Relaxed structures from a DFT study of SiCl4 adsorbed on fluorinated hexagonal La2O3(0001), with 15.0 F per nm²

They can include metastable forms and reference structures, such as a clean host or a free molecule. Learned potentials proposed many of the starting structures, and made any amorphous part.

A slab (Cl4F18La36O45Si), relaxed in r2SCAN+rVV10 with the first 45 atoms held:
104
Lattice="11.7859 0 0 -5.893 10.2069 0 0 0 32" pbc="T T F"
O 1.963 1.134 5
O 5.891 1.134 5
O 9.82 1.134 5
O -0.001 4.536 5
O 3.927 4.536 5
O 7.856 4.536 5
O -1.966 7.938 5
O 1.963 7.938 5
O 5.891 7.938 5
La -0.001 2.267 5.603
La 3.928 2.267 5.603
La 7.856 2.267 5.603
La -1.965 5.67 5.603
La 1.963 5.67 5.603
La 5.892 5.67 5.603
La -3.93 9.072 5.603
La -0.001 9.072 5.603
La 3.928 9.072 5.603
O 3.926 0 7.106
O 7.855 0 7.106
O 11.784 0 7.106
O 1.962 3.402 7.106
O 5.891 3.402 7.106
O 9.82 3.402 7.106
O -0.002 6.805 7.106
O 3.926 6.805 7.106
O 7.855 6.805 7.106
La 1.96 1.131 8.585
La 5.888 1.131 8.585
La 9.817 1.131 8.585
La -0.005 4.533 8.585
La 3.924 4.533 8.585
La 7.853 4.533 8.585
La -1.969 7.936 8.585
La 1.96 7.936 8.585
La 5.888 7.936 8.585
O -0.004 2.265 9.241
O 3.924 2.265 9.241
O 7.853 2.265 9.241
O -1.968 5.668 9.241
O 1.96 5.668 9.241
O 5.889 5.668 9.241
O -3.933 9.07 9.241
O -0.004 9.07 9.241
O 3.924 9.07 9.241
O 2.007 1.1 10.961
O -2.035 7.9 10.975
O 5.878 7.996 10.974
O 9.707 1.039 11.109
O 5.886 1.279 11.117
O 3.958 4.523 11.142
O 7.945 4.476 11.149
O -0.009 4.565 11.121
O 1.984 7.912 11.131
La 7.877 2.244 11.734
La 3.816 2.26 11.678
La 1.968 5.644 11.747
La -1.91 5.745 11.712
La 5.968 5.785 11.708
La 3.944 8.983 11.692
La -3.93 9.085 11.737
La -0.102 9.098 11.749
La 0.021 2.175 11.75
O 1.738 3.011 13.186
O -0.296 7.222 13.22
O 4.471 6.727 13.26
O -4.067 7.178 13.394
O -2.154 10.004 13.382
O -5.575 10.193 13.391
O -1.31 2.845 13.549
O 1.144 9.94 13.541
F 6.169 4.295 13.616
F 4.303 2.532 14.098
O 1.95 5.709 14.149
F 3.663 9.216 14.145
F -2.077 5.343 14.202
F 7.829 2.369 14.291
La 2.159 1.182 14.767
La 0.176 4.296 14.817
La -2.07 7.803 14.775
La 5.828 8.126 14.781
La 3.976 4.918 14.91
La 1.608 7.922 14.859
La 5.918 1 15.148
La 9.939 1.216 15.128
La 7.808 4.581 15.453
F -3.912 9.123 15.635
F 0.218 2.113 15.869
F 2.313 3.585 15.922
F 5.943 5.968 15.886
F -0.118 6.403 15.917
F -0.289 8.992 15.917
F 3.572 7.08 15.965
F 5.98 3.251 16.134
F 7.968 0.242 16.161
F 3.888 0.922 16.296
F 9.602 3.345 16.289
F 5.203 9.781 16.303
F -3.176 6.492 16.412
Cl 4.085 3.931 18.497
Cl 6.302 1.428 18.672
Cl 7.354 4.587 18.697
Si 5.855 3.315 19.251
Cl 5.751 3.355 21.267

A slab (Cl4F18La36O45Si), relaxed in r2SCAN+rVV10 with the first 45 atoms held:
104
Lattice="11.7859 0 0 -5.893 10.2069 0 0 0 32" pbc="T T F"
O 1.963 1.134 5
O 5.891 1.134 5
O 9.82 1.134 5
O -0.001 4.536 5
O 3.927 4.536 5
O 7.856 4.536 5
O -1.966 7.938 5
O 1.963 7.938 5
O 5.891 7.938 5
La -0.001 2.267 5.603
La 3.928 2.267 5.603
La 7.856 2.267 5.603
La -1.965 5.67 5.603
La 1.963 5.67 5.603
La 5.892 5.67 5.603
La -3.93 9.072 5.603
La -0.001 9.072 5.603
La 3.928 9.072 5.603
O 3.926 0 7.106
O 7.855 0 7.106
O 11.784 0 7.106
O 1.962 3.402 7.106
O 5.891 3.402 7.106
O 9.82 3.402 7.106
O -0.002 6.805 7.106
O 3.926 6.805 7.106
O 7.855 6.805 7.106
La 1.96 1.131 8.585
La 5.888 1.131 8.585
La 9.817 1.131 8.585
La -0.005 4.533 8.585
La 3.924 4.533 8.585
La 7.853 4.533 8.585
La -1.969 7.936 8.585
La 1.96 7.936 8.585
La 5.888 7.936 8.585
O -0.004 2.265 9.241
O 3.924 2.265 9.241
O 7.853 2.265 9.241
O -1.968 5.668 9.241
O 1.96 5.668 9.241
O 5.889 5.668 9.241
O -3.933 9.07 9.241
O -0.004 9.07 9.241
O 3.924 9.07 9.241
O 2.007 1.099 10.961
O -2.033 7.901 10.976
O 5.88 7.995 10.973
O 9.707 1.037 11.107
O 5.886 1.276 11.122
O 3.955 4.523 11.139
O -0.007 4.569 11.12
O 1.981 7.913 11.133
O 7.943 4.477 11.15
La 0.021 2.176 11.747
La 7.879 2.245 11.725
La 3.814 2.26 11.68
La -1.908 5.745 11.712
La 5.964 5.786 11.706
La 3.945 8.98 11.692
La -3.93 9.085 11.736
La 1.971 5.645 11.755
La -0.103 9.095 11.755
O 1.735 3.023 13.171
O 4.459 6.731 13.242
O -0.299 7.215 13.222
O -4.075 7.172 13.399
O -2.164 10.005 13.385
O -5.575 10.192 13.378
O -1.318 2.854 13.543
F 6.142 4.3 13.626
O 1.126 9.926 13.57
F 4.301 2.539 14.104
F 3.651 9.234 14.142
F -2.084 5.345 14.198
O 1.95 5.717 14.177
F 7.811 2.379 14.265
La 2.148 1.18 14.766
La 0.169 4.3 14.813
La -2.077 7.801 14.783
La 5.82 8.13 14.773
La 3.969 4.92 14.919
La 1.596 7.93 14.88
La 9.92 1.232 15.123
La 5.905 1.012 15.156
La 7.794 4.584 15.432
F -3.921 9.119 15.64
F 0.2 2.127 15.863
F 2.32 3.532 15.884
F 5.941 5.966 15.887
F -0.148 6.401 15.913
F 3.63 7.138 15.915
F -0.302 8.999 15.931
F 7.948 0.324 16.196
F 6.018 3.239 16.203
F 3.876 0.918 16.298
F 9.578 3.355 16.288
F 5.218 9.816 16.279
F -3.195 6.481 16.413
Cl 3.465 5 18.294
Cl 1.785 7.88 18.332
Cl 5.11 7.861 18.721
Si 3.393 6.88 19.078
Cl 3.12 6.698 21.072
